Relaxed structures: amorphous SiO2/HfO2 with an oxide layer of 75% Be and 25% Dy

Each slab has the added oxide between SiO2 below and HfO2 above. Learned potentials melted, quenched and relaxed it. DFT then relaxed only its middle, for up to 12 steps.

A slab (Be6Dy2Hf24O105Si24), relaxed in r2SCAN:
161
Lattice="10.5 0 0 0 10.5 0 0 0 28" pbc="T T F"
O 8.038 7.598 5.277
O 9.515 9.741 5.3
O 1.297 8.131 5.363
O 1.598 0.231 5.527
O 1.614 5.299 5.48
O 8.597 4.931 5.663
O 2.584 2.646 5.777
O 6.602 9.758 5.756
Si 8.099 9.102 5.907
Si 0.568 9.525 5.86
O 4.185 0.449 6.238
Si 8.619 6.443 6.241
Si 1.216 6.733 6.203
O 0.085 3.268 6.275
Si 1.607 3.85 6.285
Si 2.69 1.112 6.36
O 10.165 6.702 6.643
Si 9.147 3.828 6.738
O 7.977 2.748 6.904
Si 5.559 10.349 6.896
O 2.138 6.81 7.539
O 8.351 9.051 7.519
O 0.426 9.484 7.487
O 6.371 1.012 7.643
O 7.773 6.522 7.614
O 2.039 4.202 7.803
O 2.243 1.185 7.929
O 9.152 0.88 8.104
Si 7.746 1.691 8.1
O 5.19 9.317 8.128
O 9.245 4.48 8.247
Si 9.56 9.828 8.274
Si 2.451 5.575 8.551
Si 8.066 5.465 8.794
O 4.051 5.562 8.797
O 6.657 4.666 8.874
Si 2.297 1.032 9.513
O 7.536 2.107 9.622
Si 5.28 4.949 9.682
Si 4.913 9.772 9.696
O 3.678 0.266 9.811
O 9.54 9.278 9.789
O 1.603 5.569 9.899
O 1.058 0.213 10.098
O 8.602 6.238 10.119
O 2.25 2.418 10.324
O 1.382 8.14 10.326
O 4.896 3.62 10.536
O 4.61 8.443 10.526
Si 0.394 9.376 10.686
O 5.951 0.11 10.8
O 5.52 6.108 10.786
Be 7.29 1.36 10.863
Si 1.529 6.7 11.028
Si 4.525 7.165 11.469
Si 9.029 6.155 11.693
O 2.993 6.71 11.758
Si 1.826 2.677 11.875
O 0.21 6.369 11.914
O 0.377 3.305 12.056
Si 4.599 3.418 12.122
O 7.922 1.573 12.229
O 8.474 4.732 12.174
O 0.08 9.354 12.236
Si 5.272 0.296 12.383
O 3.028 3.618 12.445
O 5.041 1.891 12.526
O 1.865 1.296 12.738
O 8.556 7.323 12.69
O 4.094 9.829 12.916
Hf 9.13 3.09 12.965
O 5.403 4.523 12.983
O 5.183 7.298 12.995
O 6.402 10.092 13.356
Be 5.166 8.887 13.731
O 9.918 1.224 13.845
Hf 10.002 8.192 13.762
Si 5.239 5.848 13.921
Si 0.996 0.917 14.054
Hf 7.96 0.553 14.282
O 1.389 9.885 14.489
O 7.781 2.65 14.624
O 3.871 5.724 14.728
O 8.85 9.36 14.748
O 9.754 4.238 14.824
O 6.513 5.945 14.882
O 0.411 6.877 14.973
O 4.848 8.733 15.226
O 1.39 1.903 15.288
Be 8.427 3.761 15.399
Hf 3.116 9.683 15.571
Be 3.706 4.871 15.92
O 7.101 0.552 16.1
Hf 0.486 5.268 16.064
O 4.363 0.55 16.491
O 2.368 4.471 16.593
O 7.735 4.159 16.725
Hf 6.58 5.912 16.846
O 7.754 7.53 16.823
O 2.454 8.237 16.835
O 4.895 4.385 16.908
Dy 6.291 9.225 16.946
Dy 6.298 2.338 17.025
O 1.954 0.128 17.168
Hf 0.781 1.824 17.189
O 10.424 3.611 17.432
O 5.168 7.053 17.534
O 9.695 0.962 17.728
O 10.028 6.023 17.669
Be 1.364 9.243 17.795
O 10.355 9.013 18.193
Hf 3.638 0.54 18.414
Hf 3.44 3.955 18.376
Hf 8.982 7.596 18.411
O 4.693 2.302 18.524
Hf 8.826 4.098 18.49
Hf 3.572 7.683 18.463
Be 9.251 10.247 18.531
O 4.818 9.422 18.555
O 2.157 2.349 18.746
O 7.573 2.596 18.84
O 7.881 9.383 18.799
O 2.745 5.83 18.92
O 7.639 5.79 18.864
O 2.333 9.289 19.055
O 3.61 0.582 20.559
O 8.86 0.582 20.563
O 3.608 4.082 20.561
O 8.86 4.081 20.565
O 3.61 7.582 20.558
O 8.862 7.58 20.563
O 1.081 0.582 20.752
O 6.332 0.582 20.756
O 1.08 4.082 20.756
O 6.33 4.08 20.755
O 1.081 7.582 20.755
O 6.334 7.581 20.754
Hf 2.196 2.333 21.042
Hf 7.448 2.332 21.048
Hf 2.195 5.833 21.042
Hf 7.447 5.83 21.046
Hf 2.197 9.332 21.04
Hf 7.448 9.331 21.045
Hf 4.86 0.58 22.145
Hf 10.113 0.58 22.146
Hf 4.859 4.079 22.146
Hf 10.11 4.081 22.149
Hf 4.86 7.58 22.142
Hf 10.111 7.581 22.148
O 3.565 2.333 22.517
O 8.816 2.333 22.523
O 3.564 5.836 22.516
O 8.815 5.833 22.521
O 3.566 9.335 22.515
O 8.816 9.334 22.52
O 0.758 2.33 22.569
O 6.007 2.331 22.572
O 0.757 5.832 22.57
O 6.005 5.829 22.568
O 0.759 9.332 22.568
O 6.007 9.33 22.568

A slab (Be6Dy2Hf24O105Si24), relaxed in r2SCAN:
161
Lattice="10.5 0 0 0 10.5 0 0 0 28" pbc="T T F"
O 3.55 8.438 5.207
O 6.117 7.909 5.268
O 8.722 7.001 5.439
O 0.806 8.001 5.401
O 2.307 5.9 5.648
Si 2.321 7.546 5.829
O 5.354 0.035 5.866
O 6.654 5.325 5.909
Si 4.986 8.916 5.893
Si 7.18 6.887 5.999
O 6.625 2.439 6.271
Si 10.06 7.42 6.305
O 7.717 10.283 6.735
Si 6.469 0.862 6.791
O 0.992 3.598 6.842
Si 6.401 3.985 6.852
Si 1.484 5.181 6.896
O 0.138 6.085 7.066
O 4.889 4.062 7.421
O 2.421 7.739 7.444
O 9.618 8.591 7.357
O 7.299 7.582 7.485
O 4.834 8.659 7.5
Si 8.091 9.01 7.722
O 7.447 4.266 8.051
O 2.571 5.163 8.122
Si 1.266 2.675 8.177
O 0.709 1.144 8.289
Si 3.432 8.661 8.294
O 2.777 10.134 8.287
O 6.251 1.048 8.416
O 2.889 2.609 8.368
Si 3.678 4.028 8.488
Si 1.558 0.145 9.197
O 8.28 9.312 9.313
O 0.663 3.546 9.393
Si 7.719 4.528 9.628
O 0.49 9.592 9.633
O 3.636 7.982 9.728
Si 5.996 0.741 10.076
O 3.772 4.19 10.074
O 8.702 3.376 10.247
O 8.316 5.914 10.211
Si 9.627 9.01 10.216
O 6.259 4.57 10.288
O 10.145 7.487 10.3
O 5.394 9.71 10.45
O 2.129 0.843 10.534
O 4.92 1.879 10.635
Si 10.247 3.601 10.697
Si 4.639 8.326 10.948
O 7.282 0.962 10.974
Si 4.197 3.184 11.256
Si 9.504 6.372 11.271
O 5.538 6.963 11.277
O 10.408 5.018 11.447
Si 5.888 5.405 11.643
O 0.227 2.36 11.656
O 9.363 9.593 11.725
Si 1.675 1.61 11.856
O 2.948 2.611 12.2
O 3.683 8.544 12.24
O 4.84 4.294 12.265
O 7.114 5.255 12.708
O 9.291 7.128 12.674
Dy 8.267 0.812 12.821
Be 9.609 8.595 12.94
O 1.615 0.741 13.196
O 6.957 2.632 13.678
O 4.271 6.45 13.796
Si 3.715 8.001 13.782
Si 7.498 4.192 13.886
O 9.069 4.256 14.165
O 9.82 9.506 14.23
Be 0.382 0.351 14.295
O 9.77 1.55 14.311
O 5.012 8.79 14.382
Be 5.624 2.326 14.463
O 7.283 10.115 14.541
O 5.001 0.905 14.707
Hf 2.844 1.974 14.677
O 4.445 3.319 14.724
O 1.614 3.425 14.657
O 2.395 8.097 14.653
Si 5.737 10.002 15.119
O 6.652 4.644 15.209
Hf 4.606 5.255 15.242
Be 8.61 9.573 15.212
Hf 10.249 3.154 15.31
O 1.345 0.703 15.519
O 3.299 5.91 16.602
Dy 1.792 7.562 16.719
O 8.461 9.121 16.686
O 5.76 9.506 16.694
O 3.314 2.09 16.767
O 8.749 3.161 16.78
O 5.723 6.113 16.855
O 0.72 5.627 17.222
O 8.248 6.121 17.169
O 2.76 9.605 17.191
O 6.207 2.407 17.334
O 0.781 2.846 17.282
Hf 7.032 4.323 17.321
Hf 6.926 7.742 17.345
Hf 1.761 0.901 17.429
Be 1.311 4.317 18.059
Be 6.665 1.182 18.178
O 0.077 8.009 18.233
O 0.021 0.654 18.426
Hf 4.366 2.517 18.483
Hf 4.171 6.026 18.48
Hf 9.75 6.081 18.515
Hf 4.23 9.499 18.526
Hf 9.326 9.535 18.515
Hf 9.609 2.658 18.563
O 5.361 4.344 18.608
O 5.406 7.816 18.672
O 5.356 0.685 18.805
O 2.788 4.285 18.838
O 8.02 0.851 18.857
O 2.883 7.642 18.888
O 8.104 4.209 19.016
O 8.034 7.932 19.01
O 2.908 0.892 19.076
O 0.124 4.298 19.154
O 3.986 2.547 20.633
O 9.235 2.544 20.631
O 3.987 6.035 20.631
O 9.236 6.041 20.631
O 3.989 9.536 20.627
O 9.242 9.538 20.631
O 1.456 2.539 20.822
O 6.707 2.541 20.825
O 1.457 6.038 20.822
O 6.708 6.039 20.828
O 1.462 9.539 20.829
O 6.712 9.537 20.82
Hf 2.573 0.791 21.112
Hf 7.825 0.791 21.107
Hf 2.576 4.29 21.114
Hf 7.825 4.29 21.113
Hf 2.576 7.788 21.109
Hf 7.828 7.788 21.113
Hf 5.238 2.539 22.218
Hf 10.487 2.539 22.216
Hf 5.239 6.037 22.219
Hf 10.49 6.038 22.216
Hf 5.241 9.537 22.211
Hf 10.489 9.538 22.218
O 1.132 0.791 22.641
O 3.942 0.791 22.583
O 6.383 0.786 22.632
O 9.19 0.793 22.584
O 1.137 4.287 22.639
O 3.943 4.296 22.592
O 6.387 4.286 22.643
O 9.194 4.296 22.589
O 1.138 7.787 22.639
O 3.946 7.79 22.581
O 6.388 7.791 22.64
O 9.196 7.791 22.588

A slab (Be6Dy2Hf24O105Si24), relaxed in r2SCAN:
161
Lattice="10.5 0 0 0 10.5 0 0 0 28" pbc="T T F"
O 10.174 3.996 5.251
O 0.719 6.55 5.319
O 10.313 9.225 5.412
O 9.475 1.37 5.642
O 7.575 3.194 5.553
O 2.319 4.42 5.629
O 6.128 1.006 5.729
O 4.923 3.544 5.904
Si 0.816 5 5.883
Si 9.132 2.937 5.959
Si 0.765 8.012 6.022
O 2.261 8.677 6.083
Si 6.217 2.586 6.23
O 4.152 6.164 6.172
Si 10.264 0.127 6.296
O 5.412 8.695 6.306
Si 3.755 4.588 6.402
O 3.888 0.28 6.482
O 1.303 0.606 6.512
Si 5.433 10.312 6.623
Si 2.505 10.096 6.885
Si 4.936 7.294 7.048
O 0.504 5.069 7.481
O 6.242 6.45 7.495
O 9.269 3.171 7.564
O 0.287 7.834 7.567
O 9.679 10.195 7.759
O 6.409 2.52 7.855
O 8.171 8.088 7.916
O 3.454 4.271 7.966
O 6.099 10.469 8.106
Si 9.75 4.507 8.349
Si 9.619 8.668 8.317
O 4.032 7.667 8.352
O 8.523 5.543 8.475
Si 7.463 6.754 8.488
O 2.544 9.824 8.477
Si 6.594 1.3 8.916
Si 3.402 8.802 9.348
O 8.017 1.13 9.586
Si 3.345 4.287 9.567
O 10.209 3.95 9.806
O 9.789 8.653 9.944
O 2.224 3.175 9.982
O 6.955 6.793 9.998
O 5.514 1.472 10.127
O 4.455 9.646 10.197
O 4.761 4.057 10.304
O 2.716 5.589 10.304
O 2.365 8.05 10.339
Si 0.857 3.41 10.789
O 1.231 10.184 10.859
Be 8.428 1.178 10.99
Si 4.87 0.39 11.137
O 4.655 7.277 11.078
Si 3.101 6.907 11.182
Si 10.331 9.451 11.239
Si 6.187 6.882 11.405
O 3.442 1.067 11.674
O 0.781 2.007 11.679
O 9.396 0.207 11.768
Si 1.894 0.726 11.885
O 8.615 2.435 11.927
Si 5.07 4.151 11.903
O 0.699 4.408 12.069
O 5.92 5.499 12.218
O 6.186 3.076 12.341
O 7.008 7.868 12.323
O 5.811 10.445 12.344
Be 9.842 1.714 12.59
O 10.463 8.645 12.644
O 3.688 4.101 12.744
O 2.664 6.835 12.725
O 8.442 4.855 12.82
Be 9.924 5.158 12.762
Si 7.691 3.39 12.872
O 1.664 0.245 13.396
Hf 2.087 5.089 13.451
O 0.194 6.102 13.642
Be 0.211 7.58 13.744
Hf 6.584 9.132 13.793
O 9.877 1.714 14.127
Hf 10.233 10.17 14.345
O 8.295 9.833 14.389
O 7.65 3.165 14.47
O 4.994 9.583 14.887
Be 9.06 2.749 15.147
O 6.414 7.389 15.057
O 0.227 8.263 15.128
Dy 3.226 0.382 15.173
O 1.891 4.396 15.24
Dy 7.629 5.389 15.249
O 9.76 4.221 15.531
O 0.986 0.268 15.869
Si 0.665 4.405 16.316
O 3.575 2.003 16.515
Hf 5.08 8.077 16.515
O 8.853 2.153 16.637
O 3.655 6.657 16.572
O 8.763 6.536 16.666
O 3.378 9.442 16.738
Hf 10.211 7.827 17.035
O 9.369 9.755 17.042
O 7.063 4.432 17.244
O 0.864 5.789 17.196
Hf 10.471 1.13 17.319
O 0.961 3.085 17.299
O 6.022 9.641 17.641
O 6.198 7.029 17.86
Be 5.405 0.481 18.183
Hf 2.834 2.532 18.201
Hf 7.867 2.871 18.244
Hf 2.704 6.321 18.211
O 1.272 8.086 18.252
Hf 7.767 6.119 18.404
Hf 7.859 9.892 18.435
O 6.657 1.284 18.459
Hf 2.572 9.61 18.487
O 1.499 0.883 18.569
O 3.414 4.442 18.699
O 8.866 7.966 18.827
O 4.04 0.819 18.874
O 9.138 0.998 18.925
O 3.779 7.964 18.939
O 8.976 4.424 18.962
O 2.619 2.711 20.541
O 7.87 2.714 20.546
O 2.61 6.197 20.544
O 7.86 6.198 20.546
O 2.617 9.701 20.543
O 7.87 9.701 20.544
O 5.144 2.707 20.739
O 10.393 2.703 20.736
O 5.136 6.206 20.745
O 10.387 6.2 20.74
O 5.14 9.702 20.74
O 10.394 9.698 20.733
Hf 4.029 0.956 21.028
Hf 9.28 0.95 21.026
Hf 4.023 4.454 21.031
Hf 9.27 4.45 21.032
Hf 9.275 7.949 21.029
Hf 4.023 7.953 21.031
Hf 1.361 2.703 22.124
Hf 6.612 2.706 22.128
Hf 1.356 6.198 22.128
Hf 6.607 6.203 22.132
Hf 1.36 9.698 22.124
Hf 6.61 9.703 22.126
O 2.651 0.955 22.492
O 7.903 0.955 22.493
O 2.647 4.452 22.502
O 7.897 4.454 22.507
O 2.648 7.951 22.499
O 7.9 7.951 22.497
O 0.212 0.948 22.551
O 5.463 0.954 22.554
O 0.206 4.45 22.558
O 5.456 4.454 22.56
O 0.208 7.951 22.556
O 5.458 7.958 22.561

A slab (Be6Dy2Hf24O105Si24), relaxed in r2SCAN:
161
Lattice="10.5 0 0 0 10.5 0 0 0 28" pbc="T T F"
O 3.506 0.895 5.229
O 6.03 0.002 5.357
O 0.724 1.404 5.38
O 8.492 1.073 5.457
O 3.828 8.836 5.668
Si 4.524 10.298 5.893
Si 2.151 1.126 6.112
Si 9.848 1.529 6.237
O 1.508 7.546 6.23
Si 7.138 0.727 6.302
O 4.62 3.964 6.342
O 7.426 4.479 6.286
O 1.972 4.996 6.439
O 9.909 5.659 6.52
O 9.697 3.078 6.643
Si 2.565 8.672 6.713
O 1.912 10.171 6.834
O 6.497 2.115 6.873
Si 6.124 3.7 6.945
Si 0.924 6.165 6.904
O 2.488 2.455 7.008
Si 3.104 3.962 7.009
Si 8.919 4.444 6.992
O 4.598 0.019 7.531
O 7.571 10.186 7.486
O 9.974 0.565 7.55
O 3.237 8.404 8.187
Si 8.942 10.105 8.368
O 6.092 4.233 8.488
O 3.309 4.565 8.474
O 0.801 6.593 8.473
O 8.658 4.427 8.61
O 9.435 8.549 8.603
Si 4.135 9.627 8.816
Si 4.821 4.842 9.348
O 5.487 8.931 9.378
O 5.195 6.379 9.567
Be 2.547 3.836 9.937
O 8.378 10.258 9.878
O 3.512 10.455 10.013
O 1.739 2.587 10.092
Si 0.825 6.31 10.063
O 7.585 7.546 10.11
Si 8.745 8.648 10.137
Si 8.932 4.532 10.209
Si 5.955 7.658 10.219
O 1.852 5.139 10.524
O 9.81 5.895 10.495
O 9.787 3.263 10.653
O 4.118 4.278 10.701
O 1.272 7.62 10.882
Si 0.542 2.366 11.131
O 7.584 4.567 11.12
O 10.432 0.858 11.283
Be 3.12 5.276 11.501
O 9.384 8.914 11.636
Si 3.591 10.389 11.652
O 5.729 7.812 11.784
O 2.382 0.833 12.078
Si 9.364 0.089 12.201
O 3.184 8.912 12.164
O 4.979 0.375 12.289
O 7.957 0.815 12.315
Si 2.133 7.707 12.296
O 3.006 6.368 12.484
O 0.941 2.817 12.708
Si 7.401 4.243 12.744
O 6.25 3.101 12.999
Si 2.228 1.875 13.292
O 3.468 2.856 13.272
Be 10.026 8.484 13.344
O 8.801 3.966 13.433
O 6.707 5.598 13.385
Hf 6.803 7.717 13.419
Hf 6.385 1.053 13.53
O 1.031 7.948 13.493
O 9.832 10.095 13.703
Be 4.834 3.154 13.918
O 8.676 7.957 14.015
O 6.676 9.607 14.138
Be 5.55 5.701 14.436
Dy 0.112 4.286 14.535
O 1.776 0.983 14.555
O 4.544 4.595 14.565
O 5.631 7.14 14.935
O 7.927 1.229 15.109
O 5.199 2.014 15.087
O 2.195 5.672 15.12
O 10.008 6.151 15.33
Hf 8.397 9.695 15.332
Si 3.151 4.449 15.447
O 2.065 3.239 15.57
Dy 1.691 7.645 15.839
Be 5.457 8.32 15.953
O 4.033 8.816 16.183
Hf 1.888 1.321 16.512
O 9.946 3.42 16.461
O 6.847 8.9 16.543
O 9.909 8.332 16.609
O 1.591 9.808 16.718
O 6.898 3.574 16.763
Si 9.557 6.7 16.776
Hf 8.379 2.172 16.861
O 3.904 4.234 16.889
Hf 5.157 2.374 17.118
O 8.825 0.135 17.158
O 3.634 0.986 17.469
O 8.204 6.157 17.462
O 0.283 6.109 17.726
O 2.923 7.063 17.71
O 6.623 1.194 17.817
O 0.452 1.326 17.906
Hf 3.446 9.263 18.005
Hf 0.074 4.25 18.313
Hf 7.078 9.789 18.347
Hf 0.033 9.852 18.258
Hf 6.937 4.882 18.377
O 5.459 6.144 18.444
Hf 3.653 5.428 18.509
O 8.703 3.48 18.805
O 1.898 3.848 18.801
O 5.273 9.01 18.833
O 5.292 3.537 18.864
O 8.787 8.9 18.944
O 1.678 8.905 18.964
O 0.03 4.807 20.505
O 3.515 4.808 20.505
O 7.019 4.807 20.5
O 0.028 10.059 20.508
O 3.524 10.057 20.512
O 7.027 10.058 20.514
O 0.029 2.281 20.707
O 3.526 2.281 20.705
O 7.031 2.282 20.702
O 0.023 7.533 20.7
O 3.522 7.532 20.706
O 7.024 7.531 20.697
Hf 1.777 3.398 20.993
Hf 5.277 3.397 20.986
Hf 8.78 3.396 20.989
Hf 1.773 8.649 20.993
Hf 5.274 8.649 20.996
Hf 8.775 8.649 20.992
Hf 0.029 0.81 22.096
Hf 3.528 0.812 22.096
Hf 7.029 0.814 22.096
Hf 0.023 6.063 22.09
Hf 3.52 6.059 22.09
Hf 7.022 6.062 22.085
O 1.78 1.961 22.523
O 5.28 1.961 22.516
O 8.778 1.962 22.523
O 1.773 4.769 22.467
O 5.27 4.768 22.455
O 8.773 4.771 22.456
O 1.769 7.211 22.52
O 5.275 7.209 22.518
O 8.77 7.211 22.517
O 1.776 10.018 22.468
O 5.277 10.019 22.469
O 8.782 10.018 22.466

A slab (Be6Dy2Hf24O105Si24), relaxed in r2SCAN:
161
Lattice="10.5 0 0 0 10.5 0 0 0 28" pbc="T T F"
O 4.682 3.587 5.237
O 3.889 1.062 5.322
O 7.399 4.626 5.349
O 5.248 6.187 5.315
O 4.439 8.883 5.412
O 2.062 2.992 5.674
Si 5.783 4.693 5.733
O 0.279 1.008 5.754
O 9.86 3.636 5.926
Si 3.622 2.554 5.961
O 8.658 9.953 6.01
O 9.553 6.292 6.084
Si 5.192 7.603 6.11
Si 4.602 10.347 6.119
Si 0.587 2.57 6.246
Si 8.778 4.847 6.25
O 6.201 0.14 6.286
O 6.732 8.081 6.387
O 0.325 8.695 6.521
Si 10.162 10.208 6.551
Si 7.301 9.563 6.789
Si 10.303 7.266 7.175
O 5.727 4.439 7.325
O 4.367 7.405 7.48
O 3.867 2.398 7.58
O 4.069 10.345 7.664
O 8.222 4.952 7.796
O 1.017 6.368 7.791
O 0.714 2.523 7.862
O 10.142 0.188 8.106
O 9.318 7.638 8.419
O 7.586 9.566 8.392
Si 6.739 4.906 8.483
Si 4.22 1.172 8.606
Si 10.347 1.604 8.873
Si 4.479 6.776 8.953
O 8.869 2.209 9.061
O 3.233 5.711 9.099
O 6.052 6.227 9.161
Si 1.657 6.247 9.309
Si 8.656 8.785 9.275
O 5.651 0.965 9.374
O 6.906 3.846 9.695
O 3.346 1.821 9.834
O 1.758 7.676 9.985
O 0.608 5.282 10.12
O 4.416 7.879 10.118
O 0.588 1.239 10.216
Si 8.115 2.928 10.31
Be 2.948 8.533 10.389
O 8.515 6.093 10.829
O 8.48 8.759 10.78
O 2.628 9.954 10.801
Si 6.059 0.879 10.946
O 7.366 1.788 11.185
O 9.248 3.684 11.161
Si 9.822 5.232 11.153
Si 1.476 0.426 11.316
Si 3.542 2.261 11.393
Dy 6.763 7.145 11.382
O 6.256 9.883 11.497
O 4.014 3.709 11.818
O 4.825 1.343 11.941
O 2.217 1.675 12.149
O 0.383 10.193 12.246
O 5.716 5.591 12.578
O 10.405 5.587 12.633
Be 5.284 4.05 12.69
O 4.917 8.218 12.851
Si 5.977 9.399 13.038
O 1.294 7.864 13.161
O 2.479 5.618 13.34
O 7.36 8.526 13.309
Si 1.016 6.327 13.538
Si 0.716 9.335 13.586
O 5.821 2.996 13.746
Hf 4.279 6.467 13.749
Be 5.013 1.633 13.775
O 5.772 0.132 14.075
O 9.825 8.975 14.334
O 1.828 10.115 14.407
Be 2.275 1.063 14.531
O 3.699 1.789 14.704
Si 8.316 8.55 14.678
O 4.448 4.787 14.876
Dy 2.433 3.885 15.01
O 1.135 2.05 15.104
Be 5.475 3.657 15.105
O 0.738 6.032 15.108
O 8.192 7.085 15.325
O 4.349 7.46 15.431
Be 6.412 10.416 15.517
O 7.642 9.617 15.64
O 5.586 3.146 16.569
O 5.685 0.244 16.807
O 9.742 0.365 16.944
O 2.553 5.326 16.897
O 2.632 0.279 17.03
Hf 0.899 1.382 16.977
O 2.621 2.842 16.995
O 9.474 5.224 17.063
Hf 0.71 6.437 17.107
Hf 4.279 1.682 17.201
O 6.058 5.862 17.187
Hf 4.125 6.747 17.225
Hf 7.967 6.671 17.263
O 2.183 7.795 17.592
O 9.868 7.831 17.615
O 7.503 8.363 18.213
O 0.524 2.854 18.345
O 4.542 8.36 18.346
O 7.691 3.036 18.403
Hf 6.044 4.155 18.423
Hf 9.37 9.658 18.406
Hf 2.695 9.476 18.533
Hf 6.091 9.718 18.534
Hf 9.355 3.983 18.629
Hf 2.559 4.11 18.578
O 4.366 2.957 18.804
O 4.294 0.333 19.004
O 0.86 5.444 18.961
O 4.154 5.481 18.977
O 0.825 10.401 18.954
O 7.77 0.259 19.061
O 7.818 5.517 19.052
O 2.528 4.308 20.659
O 6.026 4.308 20.658
O 9.522 4.31 20.661
O 2.537 9.559 20.655
O 6.038 9.558 20.659
O 9.533 9.56 20.655
O 2.53 1.588 20.849
O 6.031 1.586 20.855
O 9.53 1.59 20.852
O 2.531 6.837 20.853
O 6.033 6.838 20.855
O 9.532 6.838 20.854
Hf 0.78 0.475 21.134
Hf 4.28 0.474 21.139
Hf 7.781 0.473 21.142
Hf 0.78 5.724 21.141
Hf 4.281 5.724 21.139
Hf 7.78 5.723 21.143
Hf 2.527 3.059 22.242
Hf 6.027 3.062 22.244
Hf 9.527 3.06 22.245
Hf 2.534 8.312 22.241
Hf 6.035 8.311 22.245
Hf 9.534 8.311 22.242
O 0.773 4.356 22.615
O 4.276 4.359 22.616
O 7.771 4.356 22.619
O 0.783 9.607 22.608
O 4.285 9.61 22.616
O 7.786 9.607 22.618
O 0.78 1.912 22.665
O 4.275 1.916 22.664
O 7.779 1.913 22.669
O 0.784 7.165 22.669
O 4.283 7.167 22.664
O 7.785 7.163 22.67

A slab (Be6Dy2Hf24O105Si24), relaxed in r2SCAN:
161
Lattice="10.5 0 0 0 10.5 0 0 0 28" pbc="T T F"
O 6.951 3.549 5.306
O 6.337 0.711 5.375
O 8.089 6.135 5.631
O 4.456 2.57 5.676
O 9.718 8.455 5.688
Si 6.037 2.273 5.817
O 1.895 8.942 5.84
O 7.079 8.586 5.858
O 0.237 0.528 5.983
Si 8.378 7.651 6.223
O 2.039 2.406 6.313
Si 7.242 4.876 6.278
Si 0.393 9.435 6.282
O 4.548 9.423 6.347
Si 6.135 9.835 6.297
O 3.613 6.975 6.367
O 5.799 5.492 6.672
Si 3.227 8.515 6.695
O 9.952 2.892 6.804
Si 0.662 1.818 6.889
Si 3.451 2.865 6.932
O 3.433 4.455 7.214
Si 4.321 5.8 7.238
O 6.229 2.314 7.415
O 8.01 4.345 7.622
O 8.595 7.397 7.811
O 6.647 10.227 7.794
O 0.296 9.447 7.895
Si 8.977 3.139 8.086
O 3.767 2.085 8.349
O 2.76 8.645 8.269
Si 6.831 1.205 8.415
O 0.946 1.65 8.499
O 8.358 1.677 8.517
O 4.397 6.359 8.734
Si 1.286 8.733 8.956
O 0.512 7.299 9.133
Si 9.372 7.449 9.246
O 9.096 3.756 9.626
O 6.647 5.045 9.618
O 5.867 1.704 9.782
Si 4.359 2.36 9.788
Si 5.099 5.411 9.94
Si 1.556 1.796 10.049
O 8.91 8.786 10.006
O 4.404 3.936 10.137
O 8.91 6.267 10.225
Si 8.118 4.894 10.295
O 1.637 9.308 10.401
O 3.135 1.599 10.551
O 1.094 3.246 10.714
O 7.577 0.307 10.874
O 6.396 8.381 10.922
O 0.657 0.964 11.139
Si 7.791 9.25 11.1
O 5.028 6.163 11.338
O 3.815 8.371 11.593
Si 2.22 8.65 11.771
Si 0.289 2.376 11.887
O 7.764 4.608 11.885
Si 5.254 7.688 11.857
O 1.354 7.252 11.965
Dy 7.302 1.981 12.108
O 9.261 2.525 12.158
O 8.255 8.954 12.623
O 10.046 5.305 13.065
O 2.119 9.568 13.059
Si 0.667 6.586 13.258
O 0.974 2.679 13.361
Si 8.377 5.123 13.363
O 5.75 7.675 13.413
O 1.768 5.37 13.739
Be 7.399 8.043 13.675
O 7.494 0.88 13.876
Be 0.596 4.162 13.889
O 7.805 6.5 13.911
Be 8.481 10.08 13.855
O 4.602 5.3 14.198
O 0.119 7.623 14.302
O 4.894 10.289 14.316
O 9.999 10.422 14.321
O 8.083 3.938 14.41
Be 5.689 6.382 14.586
Si 3.161 5.748 14.657
O 3.065 7.341 14.695
Hf 3.276 9.294 14.682
O 7.698 9.087 14.913
Be 10.326 8.999 14.965
Hf 0.545 1.491 15.088
O 1.997 0.172 15.414
O 0.098 3.914 15.359
Hf 6.36 0.323 15.483
O 2.578 5.109 16.05
O 6.031 6.485 16.115
Be 1.023 4.83 16.151
Hf 8.516 3.479 16.38
O 4.774 1.406 16.517
O 7.084 2.156 16.514
O 10.17 8.931 16.497
O 9.747 1.751 16.593
O 1.768 2.238 16.738
Dy 7.875 7.812 16.731
O 3.474 9.233 16.843
O 6.239 9.366 16.92
Hf 3.057 0.678 17.208
O 8.18 5.477 17.156
O 0.606 5.679 17.317
O 4.306 4.361 17.988
Hf 5.878 5.619 17.989
Hf 2.728 5.55 18.106
O 4.211 6.947 18.249
Hf 5.83 1.982 18.276
Hf 0.46 2.284 18.261
O 9.462 3.601 18.302
Hf 0.428 8.806 18.283
Hf 4.988 8.886 18.347
O 1.282 0.301 18.595
Hf 9.634 5.62 18.592
O 9.353 7.603 18.58
O 6.756 3.822 18.741
O 6.677 7.422 18.723
O 4.242 0.353 18.784
O 6.967 0.552 18.834
O 1.677 3.852 18.839
O 1.715 7.417 18.79
O 0.338 2.118 20.399
O 5.587 2.119 20.405
O 0.338 5.619 20.4
O 5.588 5.618 20.406
O 0.339 9.118 20.401
O 5.588 9.117 20.405
O 2.865 2.113 20.601
O 8.114 2.114 20.601
O 2.866 5.614 20.599
O 8.114 5.614 20.6
O 2.867 9.114 20.597
O 8.116 9.113 20.601
Hf 1.754 0.363 20.884
Hf 7.003 0.362 20.89
Hf 1.753 3.863 20.884
Hf 7.002 3.864 20.889
Hf 1.753 7.363 20.883
Hf 7.002 7.363 20.889
Hf 4.338 2.112 21.99
Hf 9.591 2.113 21.985
Hf 4.338 5.613 21.989
Hf 9.59 5.613 21.986
Hf 4.338 9.112 21.988
Hf 9.591 9.111 21.987
O 0.385 0.367 22.357
O 3.193 0.363 22.412
O 5.634 0.365 22.362
O 8.445 0.363 22.413
O 0.385 3.865 22.356
O 3.193 3.864 22.411
O 5.634 3.865 22.363
O 8.445 3.864 22.411
O 0.386 7.366 22.358
O 3.192 7.363 22.411
O 5.634 7.366 22.363
O 8.445 7.362 22.414
